Relaxed structures: amorphous SiO2/HfO2 with an oxide layer of 50% Lu and 50% Zr

Each slab has the added oxide between SiO2 below and HfO2 above. Learned potentials melted, quenched and relaxed it. DFT then relaxed only its middle, for up to 12 steps.

A slab (Hf24Lu4O110Si24Zr4), relaxed in r2SCAN:
166
Lattice="10.5 0 0 0 10.5 0 0 0 29" pbc="T T F"
O 8.393 4.509 5.042
O 8.244 7.063 5.031
O 7.973 9.884 5.116
O 0.347 5.81 5.253
O 7.394 2.097 5.384
O 5.726 4.216 5.516
O 3.001 4.612 5.545
Si 9.213 5.822 5.568
O 9.852 1.128 5.72
Si 7.237 3.66 5.82
Si 8.248 0.815 5.892
Si 8.273 8.459 5.873
O 0.649 3.451 5.963
Si 1.443 4.853 6.056
O 4.195 2.248 6.153
Si 4.308 3.884 6.24
O 9.821 8.393 6.309
Si 0.405 1.994 6.6
O 1.873 1.411 6.851
O 1.326 9.439 7.12
Si 3.43 1.327 7.24
O 9.158 5.789 7.195
O 7.431 8.527 7.288
O 3.8 10.243 7.345
O 7.784 0.582 7.446
O 7.485 3.846 7.433
O 1.698 5.361 7.587
Si 0.031 8.687 7.712
O 4.382 4.26 7.844
O 3.086 7.684 7.907
O 10.147 2.132 7.995
Si 2.68 9.255 7.967
Si 8.338 4.94 8.291
Si 7.905 9.722 8.327
Si 1.965 6.646 8.526
O 0.535 7.417 8.583
O 3.798 1.893 8.712
O 9.495 9.501 8.656
Si 4.825 3.137 9.033
O 9.48 4.19 9.269
O 7.242 5.504 9.336
O 6.192 2.26 9.387
O 2.149 9.976 9.389
Si 9.97 2.623 9.489
O 7.147 10.191 9.678
O 2.361 6.354 10.05
O 0.883 2.043 10.1
Si 7.185 1.278 10.243
O 8.714 1.884 10.226
O 4.882 4.272 10.199
Si 1.495 0.546 10.529
Si 6.251 5.083 10.564
O 5.913 6.53 11.168
O 0.216 10.369 11.296
O 2.71 0.715 11.572
Si 2.116 6.788 11.592
O 6.915 4.107 11.689
O 6.939 1.084 11.818
O 1.686 8.313 11.953
O 5.012 8.916 11.978
O 1.013 5.779 12.2
O 3.569 6.695 12.325
Si 5.062 7.315 12.269
O 0.065 3.293 12.586
O 8.521 8.19 12.753
Lu 3.134 9.69 12.803
Hf 10.344 9.297 12.923
Lu 6.964 9.743 12.874
O 2.702 4.033 12.994
Si 1.109 4.379 13.046
Lu 8.954 2.095 13.182
Si 6.725 4.15 13.316
O 8.953 0.065 13.584
O 5.231 4.596 13.745
O 7.975 5.119 13.694
O 5.773 7.243 13.713
O 7.036 2.745 14.036
O 1.383 10.216 14.136
Si 3.692 4.329 14.243
O 0.114 7.653 14.179
Zr 8.646 6.851 14.27
O 0.814 4.829 14.626
O 5.902 10.035 14.642
O 3.332 5.757 15.007
O 3.053 8.264 15.142
O 3.565 3.073 15.208
O 9.424 2.468 15.311
Hf 1.436 6.76 15.511
Zr 4.931 7.13 15.598
O 7.276 7.13 15.73
O 3.923 0.525 16.008
O 9.788 6.165 16.03
Zr 2.079 9.976 15.977
Si 5.355 10.234 16.128
Hf 10.173 4.012 16.225
Lu 7.274 2.497 16.254
O 8.121 4.384 16.584
O 0.905 8.547 16.67
O 5.039 8.794 16.836
O 6.372 0.54 17.096
Hf 3.463 2.479 17.079
O 1.459 3.438 17.108
O 5.409 3.247 17.184
O 5.003 6.137 17.316
O 1.636 6.186 17.443
Hf 8.15 6.31 17.352
O 1.881 0.869 17.54
O 8.012 2.086 18.325
O 6.917 7.761 18.28
O 9.927 4.328 18.445
O 9.527 7.492 18.432
Hf 1.146 7.865 18.581
O 3.373 3.9 18.651
O 3.001 8.659 18.667
O 4.165 1.179 18.794
Hf 5.239 4.624 18.782
O 7.272 5.176 18.863
Hf 4.914 8.031 18.933
Zr 1.45 4.397 18.957
Hf 6.444 0.91 19.174
Hf 2.317 0.775 19.463
Hf 8.296 3.647 19.46
Hf 8.178 8.411 19.605
O 8.155 10.321 19.634
O 0.876 9.786 19.765
O 6.135 2.878 19.855
O 1.226 6.319 19.928
O 5.039 6.315 19.908
O 1.322 2.48 19.982
O 5.69 9.561 20.024
O 7.415 7.157 21.001
O 9.716 8.077 21.143
O 9.206 3.926 21.275
O 4.064 4.453 21.506
O 6.695 1.072 21.614
O 9.402 1.176 21.643
O 6.592 4.519 21.624
O 4.131 7.923 21.63
Hf 10.489 9.983 21.58
O 4.081 1.074 21.665
O 1.31 4.546 21.848
Hf 0.64 6.542 21.831
Hf 5.571 2.8 22.001
Hf 5.677 6.333 22.031
Hf 0.239 2.744 22.108
O 1.381 0.887 22.173
Hf 5.478 10.013 22.344
O 1.403 8.491 22.378
Hf 8.252 7.755 22.703
O 6.277 8.282 22.833
Hf 8.164 4.447 23.026
O 9.556 6.179 23.039
O 8.992 9.654 23.142
Hf 8.031 1.133 23.179
Hf 2.857 4.549 23.151
Hf 2.957 1.27 23.312
Hf 3.097 7.896 23.288
O 4.204 2.87 23.541
O 6.925 2.886 23.509
O 7.126 6.121 23.529
O 4.282 6.161 23.55
O 1.828 6.305 23.592
O 9.4 2.803 23.661
O 1.726 2.879 23.713
O 3.658 9.851 23.736
O 6.415 0.19 23.919

A slab (Hf24Lu4O110Si24Zr4), relaxed in r2SCAN:
166
Lattice="10.5 0 0 0 10.5 0 0 0 29" pbc="T T F"
O 4.413 2.258 5.138
O 3.94 5.146 5.188
O 2.058 3.404 5.327
O 4.41 7.723 5.442
O 5.436 10.142 5.529
O 2.868 0.084 5.598
O 1.858 6.798 5.597
O 9.622 7.086 5.646
Si 3.628 3.621 5.671
O 0.536 1.276 5.835
O 7.02 7.79 5.803
Si 4.308 0.776 5.886
Si 3.434 6.524 5.924
O 0.703 9.109 6.016
Si 5.616 8.594 6.093
O 10.113 3.799 6.167
Si 0.883 2.815 6.256
O 7.891 5.193 6.276
Si 0.564 7.515 6.274
Si 1.424 10.497 6.335
Si 8.194 6.815 6.397
Si 8.693 3.921 6.941
O 8.135 2.381 6.988
O 3.928 3.719 7.26
O 4.317 1.161 7.478
O 3.536 6.479 7.534
O 5.439 8.671 7.71
O 1.507 2.741 7.772
O 0.491 7.145 7.87
O 1.609 0.13 7.957
O 6.822 0.281 8.006
O 8.406 7.182 7.978
Si 4.563 2.6 8.215
Si 7.302 1.797 8.272
O 6.127 2.892 8.313
O 8.848 4.271 8.501
Si 1.221 1.483 8.759
Si 9.74 7.282 8.916
Si 6.03 9.64 8.86
O 10.173 1.599 9.036
Si 3.723 6.414 9.089
O 5.281 6.11 9.472
O 4.732 10.464 9.639
O 4.123 2.578 9.742
O 3.229 7.844 9.671
O 9.974 8.684 9.726
O 7.839 1.675 9.817
O 2.808 5.311 9.867
O 2.141 1.227 10.086
Si 8.78 4.629 10.077
O 9.61 6.07 10.073
O 6.636 8.882 10.131
Si 3.777 1.099 10.335
Si 9.344 1.746 10.403
O 7.255 4.794 10.655
O 9.46 3.336 10.892
Si 5.901 5.671 10.917
Si 0.001 9.384 11.129
Si 2.926 8.24 11.205
O 1.675 9.28 11.235
O 9.885 0.438 11.255
Si 2.969 5.263 11.49
Si 6.025 8.525 11.632
O 4.595 5.068 11.746
O 6.361 6.946 11.789
O 4.376 8.698 11.798
O 4.137 1.1 11.891
O 2.428 6.829 11.994
O 1.985 4.263 12.223
O 10.021 8.444 12.329
O 6.856 9.348 12.72
Zr 0.207 6.881 13.382
Si 4.125 1.333 13.476
O 3.867 2.897 13.827
O 9.059 5.989 13.781
Zr 1.619 3.482 14.121
O 2.94 0.439 14.157
O 5.421 0.732 14.307
O 0.143 2.358 14.44
O 1.199 5.473 14.605
Hf 6.874 9.574 14.684
O 5.091 8.497 14.756
O 0.637 8.038 14.965
Lu 4.515 4.118 15.531
O 6.245 5.371 15.522
O 8.575 10.343 15.518
Hf 8.217 5.745 15.582
O 7.676 7.854 15.626
Hf 3.993 9.991 15.557
O 3.552 5.996 15.671
O 2.465 3.394 15.934
Lu 9.657 1.735 16.236
Hf 1.704 6.699 16.215
O 9.041 3.975 16.282
Lu 5.268 7.085 16.335
O 9.92 6.531 16.523
Zr 9.614 8.741 16.486
O 2.958 8.517 16.574
O 5.867 10.051 16.601
O 0.33 10.44 16.891
O 3.297 0.619 17.111
O 4.488 3.499 17.579
Zr 2.682 2.493 17.707
O 0.541 2.817 17.76
O 7.983 1.499 17.872
Hf 9.804 4.851 17.936
O 7.958 5.777 17.874
O 0.701 8.146 17.939
O 1.3 5.628 17.994
Hf 1.921 9.82 17.99
O 4.466 6.266 18.205
O 8.497 8.9 18.221
Hf 6.991 10.235 18.239
O 5.995 8.546 18.995
O 1.851 0.919 19.224
Hf 4.513 4.479 19.377
Lu 7.791 7.135 19.446
O 2.729 3.4 19.523
Hf 1.212 6.989 19.546
O 2.679 8.586 19.522
O 9.393 3.641 19.568
Hf 7.731 2.356 19.705
O 6.173 3.496 19.748
Hf 4.459 7.56 19.727
Hf 0.521 2.346 19.782
O 9.845 6.31 19.927
O 6.556 0.651 19.992
O 9.643 1.034 20.18
O 2.902 6.023 20.208
O 5.967 6.107 20.214
O 0.961 2.063 21.78
O 4.463 2.06 21.778
O 7.963 2.06 21.778
O 0.962 7.313 21.787
O 4.461 7.311 21.782
O 7.967 7.31 21.785
O 0.964 4.787 21.98
O 4.463 4.787 21.978
O 7.966 4.785 21.978
O 0.965 10.036 21.977
O 4.465 10.035 21.975
O 7.968 10.034 21.977
Hf 2.715 0.65 22.263
Hf 6.217 0.648 22.262
Hf 9.716 0.65 22.264
Hf 2.714 5.901 22.27
Hf 6.215 5.899 22.269
Hf 9.714 5.901 22.271
Hf 0.963 3.313 23.366
Hf 4.464 3.311 23.363
Hf 7.964 3.311 23.364
Hf 0.964 8.566 23.37
Hf 4.465 8.564 23.366
Hf 7.966 8.563 23.368
O 2.716 2.019 23.733
O 6.214 2.019 23.732
O 9.711 2.018 23.736
O 2.72 7.27 23.742
O 6.212 7.271 23.737
O 9.712 7.268 23.746
O 2.713 4.459 23.793
O 6.214 4.459 23.791
O 9.714 4.458 23.794
O 2.714 9.712 23.79
O 6.216 9.712 23.789
O 9.717 9.71 23.793

A slab (Hf24Lu4O110Si24Zr4), relaxed in r2SCAN:
166
Lattice="10.5 0 0 0 10.5 0 0 0 29" pbc="T T F"
O 0.461 9.756 5.145
O 0.655 1.933 5.25
O 9.621 7.134 5.34
O 3.019 0.403 5.578
O 9.746 4.379 5.644
Si 1.363 0.512 5.754
Si 9.87 8.713 5.838
O 8.379 9.39 5.828
Si 10.28 2.947 6.235
Si 9.252 5.818 6.288
O 5.738 10.232 6.257
Si 4.124 10.233 6.635
O 7.651 5.815 6.693
O 3.642 8.702 6.696
O 8.962 2.128 6.773
O 4.944 6.432 6.771
Si 7.14 9.61 6.885
O 2.16 6.698 7.234
O 0.056 8.493 7.291
O 1.25 0.537 7.371
Si 3.674 7.267 7.406
Si 6.43 6.566 7.486
O 6.796 8.162 7.549
O 0.745 3.134 7.551
O 10.139 5.967 7.644
Si 0.728 7.141 7.887
O 7.773 0.113 7.999
O 4.055 0.388 8.129
Si 8.644 1.46 8.225
Si 0.999 1.764 8.407
O 7.669 2.47 9.026
O 6.143 5.999 9.007
O 3.961 7.389 9.002
O 10.047 1.349 9.059
O 2.233 1.819 9.402
Si 3.332 0.625 9.548
O 1.007 7.147 9.488
Si 5.018 6.665 9.986
O 2.639 9.847 10.251
O 4.393 1.093 10.643
Si 7.315 2.721 10.572
O 4.209 5.437 10.592
O 5.771 3.183 10.733
O 8.169 3.945 11.137
Si 1.183 6.927 11.085
O 5.469 7.655 11.169
O 7.611 1.329 11.377
Si 4.574 2.434 11.505
O 3.16 3.303 11.523
O 1.682 5.354 11.538
O 2.526 7.699 11.626
Si 3.289 4.928 11.762
Si 2.738 9.283 11.778
O 10.424 7.392 11.867
O 0.479 1.76 12.188
O 6.956 9.403 12.28
O 7.793 6.306 12.365
Si 8.007 4.746 12.55
Si 5.558 8.556 12.517
O 4.192 9.53 12.519
O 9.378 10.123 12.533
Si 7.831 0.259 12.551
O 1.608 9.953 12.733
Lu 0.898 3.594 12.91
Si 0.288 0.398 12.983
O 4.913 2.157 13.029
O 9.454 4.363 13.245
O 3.831 5.11 13.242
Lu 8.905 7.765 13.224
O 6.782 4.222 13.488
O 7.511 0.802 14.007
O 5.663 7.924 13.978
Zr 5.094 4.026 14.512
O 0.093 0.665 14.551
Lu 4.122 1.019 14.676
O 9.966 6.576 14.683
O 3.322 3.015 14.932
O 0.741 3.472 15.015
O 8.111 8.324 15.272
Zr 9.706 4.661 15.392
O 5.669 2.268 15.584
O 8.319 3.325 15.727
O 2.265 0.718 15.815
Hf 7.549 1.583 15.837
Zr 6.271 8.37 15.917
O 4.753 5.554 15.996
O 4.676 9.921 15.965
O 3.057 7.796 16.1
Si 0.491 0.584 16.154
O 2.082 5.259 16.273
Si 3.301 6.265 16.497
Lu 9.917 7.72 16.469
O 9.313 0.617 16.626
Zr 2.229 3.237 16.592
O 0.786 9.498 16.607
O 6.982 10.104 16.849
Hf 2.889 9.607 17.047
O 9.709 5.504 17.206
O 0.748 1.861 17.302
O 6.591 7.13 17.565
O 3.945 3.643 17.785
O 3.735 1.004 18.027
O 7.177 1.692 18.042
O 3.635 6.315 18.116
O 0.687 7.217 18.112
O 7.234 4.517 18.159
Hf 5.421 5.148 18.249
Hf 5.557 0.158 18.256
O 4.587 8.914 18.324
Hf 8.591 0.027 18.445
O 9.013 8.533 18.373
O 1.412 3.841 18.754
Hf 0.119 5.396 18.969
O 2.272 9.098 19.068
O 0.002 10.456 19.151
Hf 0.311 2.16 19.4
Hf 7.377 7.637 19.379
O 6.968 9.583 19.42
Hf 3.844 2.49 19.496
Hf 7.433 3.091 19.532
O 9.415 3.796 19.514
Hf 3.608 7.656 19.588
Hf 0.414 8.493 19.558
O 5.44 3.869 19.826
O 5.536 6.669 19.948
O 5.426 1.292 20.002
O 8.826 1.447 19.994
O 9.136 6.64 20.027
O 2.084 1.581 20.106
O 1.861 6.655 20.129
O 0.269 2.629 21.683
O 3.766 2.63 21.68
O 7.268 2.631 21.68
O 0.272 7.882 21.676
O 3.77 7.881 21.678
O 7.272 7.882 21.677
O 0.269 0.102 21.876
O 3.768 0.103 21.873
O 7.271 0.105 21.874
O 0.266 5.354 21.877
O 3.77 5.354 21.875
O 7.267 5.354 21.875
Hf 2.018 1.218 22.164
Hf 5.52 1.218 22.162
Hf 9.02 1.219 22.166
Hf 2.018 6.467 22.16
Hf 5.519 6.469 22.161
Hf 9.016 6.467 22.163
Hf 0.267 3.881 23.266
Hf 3.768 3.881 23.265
Hf 7.266 3.881 23.265
Hf 0.269 9.129 23.264
Hf 3.768 9.132 23.262
Hf 7.27 9.132 23.262
O 2.019 2.586 23.637
O 5.518 2.585 23.635
O 9.02 2.587 23.637
O 2.018 7.836 23.631
O 5.521 7.837 23.633
O 9.019 7.836 23.634
O 2.018 5.027 23.688
O 5.518 5.027 23.689
O 9.015 5.027 23.691
O 2.019 10.277 23.69
O 5.518 10.277 23.687
O 9.018 10.278 23.692

A slab (Hf24Lu4O110Si24Zr4), relaxed in r2SCAN:
166
Lattice="10.5 0 0 0 10.5 0 0 0 29" pbc="T T F"
O 3.448 8.718 5.146
O 0.634 7.739 5.301
O 6.03 9.548 5.276
O 8.596 8.468 5.635
O 4.009 0.845 5.742
O 7.993 0.663 5.907
Si 2.166 7.961 5.872
Si 4.506 9.771 5.857
O 9.42 3.087 6.026
Si 7.485 9.611 6.049
O 9.349 5.873 6.118
O 2.666 6.396 6.098
O 3.148 3.468 6.21
Si 9.773 7.464 6.19
O 10.472 0.589 6.292
Si 9.185 1.55 6.586
Si 3.411 1.947 6.805
Si 9.834 4.478 6.831
Si 2.521 4.906 6.806
O 0.948 4.583 6.98
O 1.863 9.152 6.986
Si 1.078 0.036 7.348
O 2.069 1.305 7.463
O 4.611 9.432 7.455
O 7.209 9.273 7.612
O 10.144 7.732 7.767
O 4.399 2.02 8.102
O 8.902 1.745 8.186
O 3.348 5.159 8.164
O 9.188 4.302 8.32
Si 5.838 8.989 8.41
O 0.243 10.16 8.688
O 5.655 7.423 8.798
Si 10.043 8.724 9.087
Si 9.212 2.947 9.233
O 8.559 8.998 9.746
Si 4.203 2.01 9.756
Si 3.347 5.008 9.773
O 6.767 5.196 9.825
O 6.011 9.755 9.825
O 3.588 3.461 10.127
Si 5.887 6.497 10.067
O 3.213 0.813 10.229
O 0.031 2.815 10.175
O 7.989 2.99 10.253
O 0.212 7.955 10.331
O 1.95 5.46 10.418
O 4.431 5.995 10.484
Si 7.231 9.091 10.644
O 5.49 1.872 10.762
Si 7.53 4.34 10.997
O 6.755 7.528 11.063
O 1.619 9.666 11.518
O 8.661 5.277 11.609
Si 2.518 0.499 11.683
Si 0.363 2.81 11.787
Si 0.699 8.406 11.838
O 1.577 1.779 11.987
Si 1.82 5.562 12.042
O 7.528 9.717 12.062
O 6.528 3.846 12.162
Si 5.754 2.417 12.289
O 0.731 4.345 12.373
O 1.27 7.023 12.423
Lu 8.479 7.079 12.608
O 9.651 2.513 12.809
O 3.555 0.175 12.864
O 3.139 5.374 12.881
O 9.956 8.687 12.854
O 6.718 1.419 13.212
O 4.506 2.667 13.211
Si 7.152 10.388 13.504
O 6.768 7.068 13.989
O 5.875 9.506 14.09
Zr 9.682 3.987 14.235
O 9.362 5.976 14.162
Lu 3.512 4 14.347
O 1.619 9.399 14.524
O 8.353 10.192 14.499
O 1.752 2.94 14.602
Zr 3.539 10.051 14.767
Si 5.833 8.078 14.922
Zr 10.22 9.407 15.038
O 7.8 4.177 15.085
O 4.243 8.118 15.323
Zr 7.93 6.217 15.662
O 5.011 0.895 15.79
O 10.335 0.722 15.914
Lu 6.41 2.603 15.865
O 4.878 4.065 15.969
O 9.367 7.754 15.988
O 10.301 3.795 16.082
Hf 1.344 2.007 16.226
O 6.478 7.651 16.339
O 2.644 0.378 16.423
O 8.133 2.484 17.553
O 2.91 2.669 17.561
O 8.319 5.832 17.611
O 3.157 5.909 17.652
Hf 4.289 0.814 17.751
O 0.334 9.301 17.756
O 8.179 9.38 17.841
O 5.544 2.452 17.863
O 5.681 5.804 17.869
O 0.285 5.934 17.93
Hf 4.538 7.499 17.856
O 5.152 9.468 17.888
O 0.349 2.38 18.011
Hf 4.31 4.241 18.032
Lu 9.424 0.633 18.052
Hf 9.63 4.135 18.073
Hf 9.504 7.73 18.116
O 2.84 7.936 19.006
O 2.764 0.617 19.17
Hf 1.754 6.019 19.245
Hf 6.797 9.473 19.303
Hf 6.945 2.404 19.369
Hf 1.765 2.478 19.428
Hf 6.995 5.86 19.393
Hf 1.542 9.48 19.364
O 8.135 4.148 19.534
O 7.967 0.696 19.622
O 2.846 4.232 19.554
O 8.062 7.59 19.559
O 5.48 0.715 19.735
O 5.52 7.612 19.693
O 0.29 0.628 19.845
O 0.33 4.146 19.778
O 5.549 4.153 19.794
O 0.345 7.697 19.809
O 1.44 5.915 21.449
O 1.438 2.427 21.454
O 6.687 2.417 21.455
O 6.689 5.919 21.452
O 1.44 9.418 21.453
O 6.69 9.413 21.455
O 4.162 2.416 21.648
O 9.41 2.421 21.646
O 4.164 5.916 21.645
O 9.413 5.919 21.642
O 4.164 9.415 21.645
O 9.415 9.421 21.648
Hf 0.028 0.672 21.938
Hf 5.279 0.666 21.939
Hf 0.031 4.17 21.936
Hf 5.279 4.168 21.938
Hf 0.031 7.667 21.933
Hf 5.282 7.665 21.938
Hf 2.694 2.418 23.037
Hf 7.944 2.418 23.038
Hf 2.695 5.915 23.034
Hf 7.947 5.917 23.036
Hf 2.695 9.415 23.036
Hf 7.945 9.416 23.037
O 1.401 0.673 23.407
O 6.651 0.667 23.408
O 1.402 4.173 23.411
O 6.654 4.17 23.408
O 1.403 7.667 23.405
O 6.654 7.668 23.412
O 3.841 0.664 23.461
O 9.092 0.669 23.463
O 3.844 4.166 23.462
O 9.095 4.168 23.461
O 3.844 7.665 23.462
O 9.095 7.666 23.458

A slab (Hf24Lu4O110Si24Zr4), relaxed in r2SCAN:
166
Lattice="10.5 0 0 0 10.5 0 0 0 29" pbc="T T F"
O 6.463 9.793 5.236
O 0.962 0.732 5.29
O 8.982 10.395 5.297
O 3.79 0.089 5.518
O 9.45 2.54 5.538
O 8.366 7.775 5.474
O 7.145 3.904 5.617
O 9.337 5.275 5.847
Si 7.912 9.303 5.815
Si 9.97 1.032 5.897
O 4.889 5.607 5.92
O 4.597 8.189 5.964
Si 5.062 9.721 6.074
Si 2.286 0.317 6.154
O 4.737 3.018 6.16
Si 8.681 3.822 6.185
Si 5.747 4.28 6.352
Si 9.066 6.73 6.529
Si 4.341 6.861 6.825
O 0.046 7.358 6.859
O 1.889 9.407 6.865
O 2.49 1.681 7.027
O 2.732 6.909 7.17
Si 3.699 2.698 7.35
Si 1.471 7.931 7.423
O 7.829 9.237 7.449
O 9.979 0.842 7.513
O 5.452 10.163 7.613
O 8.748 3.639 7.805
O 8.011 6.479 7.789
O 3.157 4.156 7.89
O 6.177 4.528 7.903
O 5.326 6.929 8.135
O 0.675 4.201 8.529
Si 6.609 5.971 8.509
Si 6.807 9.943 8.503
O 4.516 2.015 8.569
O 7.739 0.713 8.957
Si 9.371 0.763 9.024
O 1.401 8.038 9.019
Si 9.749 3.65 9.051
Si 2.172 4.293 9.196
O 9.798 2.175 9.717
O 8.998 7.547 9.909
O 6.24 9.349 9.907
O 9.948 10.002 9.895
Si 4.018 2.085 10.133
O 2.578 2.959 10.073
O 2.203 5.721 10.053
O 6.947 5.95 10.079
O 9.213 4.692 10.17
Si 1.86 7.309 10.382
Si 8.504 6.135 10.535
O 4.105 0.475 10.578
Si 9.803 8.644 10.805
O 3.015 8.162 11.107
Si 5.441 10.159 11.092
O 4.894 2.802 11.242
O 0.578 7.707 11.334
O 6.473 0.678 11.829
O 8.784 6.123 12.098
O 9.094 8.972 12.207
O 5.006 9.114 12.271
Si 3.494 8.612 12.612
O 9.133 2.058 12.853
Lu 8.444 4.117 12.909
O 6.392 4.033 12.984
Zr 5.544 2.192 13.086
O 1.108 1.317 13.198
Lu 8.035 10.484 13.337
O 3.342 7.226 13.417
O 2.791 9.847 13.468
O 3.679 1.89 13.805
Lu 9.483 7.363 13.839
Si 2.43 0.863 14.012
Si 10.25 1.757 13.999
O 6.489 0.883 14.39
O 8.135 5.863 14.474
O 3.833 4.795 14.743
O 9.644 0.454 14.762
Si 3.771 6.438 14.779
O 8.088 8.796 14.827
O 8.006 3.494 14.922
O 5.384 6.718 14.893
Zr 6.272 4.784 14.954
O 0.067 2.95 15.071
O 0.257 5.754 15.088
O 5.538 2.922 15.399
O 0.201 8.293 15.422
O 2.114 1.344 15.572
Hf 9.27 4.697 15.919
Hf 3.612 3.061 15.976
O 2.859 6.989 15.958
Lu 6.497 7.924 16.29
Zr 9.394 9.489 16.36
O 5.552 9.713 16.364
Zr 6.156 0.995 16.482
O 7.114 5.3 16.732
Hf 1.008 6.849 16.716
Hf 0.77 2.182 17.017
O 4.208 1.493 17.109
O 0.109 0.323 17.31
O 8.093 0.792 17.296
O 2.113 3.656 17.315
O 9.767 3.42 17.477
O 9.694 5.989 17.486
O 4.507 4.257 17.554
O 8.137 8.41 17.584
O 5.34 7.13 17.928
O 0.253 8.317 17.955
Hf 6.125 5.205 18.472
O 2.34 6.252 18.516
O 2.673 9.304 18.525
O 1.877 1.388 18.718
O 6.032 0.918 18.76
O 7.281 3.371 18.878
Hf 0.939 10.099 18.926
Hf 3.987 0.743 19.03
Hf 3.145 4.344 19.069
Hf 9.128 7.546 19.123
Hf 3.821 7.684 19.109
Hf 7.875 1.395 19.189
Hf 9.095 4.361 19.204
O 7.709 6.016 19.328
O 4.174 2.624 19.743
O 9.64 2.44 19.772
O 4.545 5.722 19.787
O 4.71 9.413 19.805
O 9.682 9.522 19.797
O 10.196 5.941 19.858
O 3.284 0.716 21.391
O 8.537 0.722 21.377
O 3.285 4.205 21.398
O 8.538 4.218 21.377
O 3.287 7.704 21.391
O 8.54 7.715 21.375
O 0.562 0.718 21.587
O 5.808 0.718 21.575
O 0.563 4.216 21.59
O 5.81 4.216 21.58
O 0.566 7.718 21.582
O 5.811 7.714 21.571
Hf 4.69 2.466 21.877
Hf 9.947 2.468 21.869
Hf 4.693 5.964 21.876
Hf 9.948 5.968 21.865
Hf 4.694 9.464 21.868
Hf 9.949 9.468 21.866
Hf 2.03 0.714 22.978
Hf 7.278 0.718 22.96
Hf 2.028 4.213 22.982
Hf 7.282 4.218 22.962
Hf 2.03 7.713 22.976
Hf 7.281 7.717 22.957
O 8.569 2.471 23.334
O 8.57 5.971 23.329
O 3.321 9.459 23.339
O 8.569 9.468 23.327
O 0.878 2.465 23.406
O 3.321 2.458 23.355
O 6.13 2.467 23.396
O 0.877 5.968 23.402
O 3.32 5.962 23.35
O 6.13 5.971 23.396
O 0.879 9.465 23.403
O 6.13 9.468 23.39
